Relaxed structures: Fm-3m Na2O(110) on F-43m GaP(110)

1 cell of Na2O(110) on 1 of GaP(110), with [1-10] along [1-10]; the film is strained by −0.5% and −0.5% in the plane and +0.4% along its normal. The learned potential PET-MAD placed the film on the substrate, for up to three pairs of terminations. DFT then relaxed up to 6 Å on each side of the interface, with the rest of the substrate held and the rest of the film rigid, and the same atoms of each slab alone.

The strained slab of Fm-3m Na2O(110) alone (20 Na and 10 O atoms), relaxed in r2SCAN+rVV10:
30
Lattice="3.8427 0 0 0 5.4344 0 0 0 30.72" pbc="T T F"
Na 1.927 1.682 6.628
Na 1.928 4.593 6.631
O 0.003 0.423 6.783
O 1.922 3.14 8.524
Na 0.005 1.783 8.609
Na 0.001 4.495 8.61
O 0.003 0.419 10.543
Na 1.924 1.776 10.527
Na 1.923 4.493 10.523
Na 0.002 1.78 12.452
O 1.923 3.138 12.452
Na 0.002 4.497 12.452
O 0.002 0.421 14.39
Na 1.923 1.78 14.39
Na 1.923 4.497 14.39
Na 0.002 1.78 16.329
O 1.923 3.138 16.329
Na 0.002 4.497 16.329
O 0.002 0.421 18.267
Na 1.923 1.78 18.267
Na 1.923 4.497 18.267
Na 0.001 1.781 20.193
O 1.924 3.138 20.176
Na 0.003 4.496 20.193
Na 1.922 1.778 22.11
Na 1.923 4.496 22.111
O 0.001 0.421 22.195
O 1.924 3.138 23.938
Na 0.005 1.877 24.091
Na 0.003 4.398 24.092
